Relaxed crystal structures

Pb15TiO17 (Pmm2), relaxed in r2SCAN+rVV10:
{"group": "Pmm2", "cell": {"a": 3.824, "b": 32.884, "c": 4.895}, "sites": [["Pb", "1a", 0, 0, 0], ["Pb", "2g", 0, 0.1264, 0], ["Pb", "2g", 0, 0.2527, 1], ["Pb", "2g", 0, 0.3792, 0.9961], ["Pb", "2h", 0.5, 0.0632, 0.5201], ["Pb", "2h", 0.5, 0.1896, 0.5202], ["Pb", "2h", 0.5, 0.3159, 0.52], ["Pb", "2h", 0.5, 0.4425, 0.4988], ["Ti", "1b", 0, 0.5, 0.9132], ["O", "1b", 0, 0.5, 0.2666], ["O", "1c", 0.5, 0, 0.7419], ["O", "1d", 0.5, 0.5, 0.7923], ["O", "2g", 0, 0.0632, 0.7782], ["O", "2g", 0, 0.1895, 0.7782], ["O", "2g", 0, 0.3159, 0.7779], ["O", "2g", 0, 0.444, 0.7815], ["O", "2h", 0.5, 0.1264, 0.742], ["O", "2h", 0.5, 0.2528, 0.742], ["O", "2h", 0.5, 0.379, 0.74]]}

TiO2 (I41/amd), relaxed in r2SCAN+rVV10:
{"group": "I4_1/amd", "origin": 1, "cell": {"a": 3.776, "c": 9.53}, "sites": [["Ti", "4a", 0, 0, 0], ["O", "8e", 0, 0, 0.208]]}

K2Ti2O5 (C2/m), relaxed in r2SCAN+rVV10:
{"group": "C2/m", "cell": {"a": 11.302, "b": 3.784, "c": 6.555, "beta": 99.91}, "sites": [["K", "4i", 0.4042, 0, 0.6521], ["Ti", "4i", 0.1479, 0, 0.905], ["O", "2a", 0, 0, 0], ["O", "4i", 0.1266, 0, 0.6403], ["O", "4i", 0.323, 0, 0.0167]]}

CeTi2O6 (C2/m), relaxed in r2SCAN+rVV10:
{"group": "C2/m", "cell": {"a": 9.83, "b": 3.752, "c": 6.898, "beta": 119.34}, "sites": [["Ce", "2a", 0, 0, 0], ["Ti", "4i", 0.8225, 0, 0.3883], ["O", "4i", 0.9768, 0, 0.3083], ["O", "4i", 0.6519, 0, 0.0995], ["O", "4i", 0.278, 0, 0.4026]]}

HfTi2O6 (I41/amd), relaxed in r2SCAN+rVV10:
{"group": "I4_1/amd", "origin": 1, "cell": {"a": 3.848, "c": 29.634}, "sites": [["Hf", "4a", 0, 0, 0], ["Ti", "8e", 0, 0, 0.3362], ["O", "8e", 0, 0, 0.0729], ["O", "8e", 0, 0, 0.2692], ["O", "8e", 0, 0, 0.402]]}

Ti2O3F2 (Cmmm), relaxed in r2SCAN+rVV10:
{"group": "Cmmm", "cell": {"a": 12.283, "b": 3.686, "c": 3.91}, "sites": [["Ti", "4g", 0.1468, 0, 0], ["O", "2a", 0, 0, 0], ["O", "4g", 0.3186, 0, 0], ["F", "4h", 0.1517, 0, 0.5]]}

ThTi2O6 (C2/m), relaxed in r2SCAN+rVV10:
{"group": "C2/m", "cell": {"a": 9.822, "b": 3.814, "c": 7.028, "beta": 119.1}, "sites": [["Th", "2a", 0, 0, 0], ["Ti", "4i", 0.8234, 0, 0.3933], ["O", "4i", 0.977, 0, 0.3124], ["O", "4i", 0.6567, 0, 0.1078], ["O", "4i", 0.2789, 0, 0.4048]]}

Ti2SnO6 (I41/amd), relaxed in r2SCAN+rVV10:
{"group": "I4_1/amd", "origin": 1, "cell": {"a": 3.824, "c": 29.834}, "sites": [["Sn", "4a", 0, 0, 0], ["Ti", "8e", 0, 0, 0.336], ["O", "8e", 0, 0, 0.0715], ["O", "8e", 0, 0, 0.2688], ["O", "8e", 0, 0, 0.4014]]}

TiO2 (Pbcn), relaxed in r2SCAN+rVV10:
{"group": "Pbcn", "cell": {"a": 4.536, "b": 5.498, "c": 4.886}, "sites": [["Ti", "4c", 0, 0.1755, 0.25], ["O", "8d", 0.2292, 0.1174, 0.5807]]}
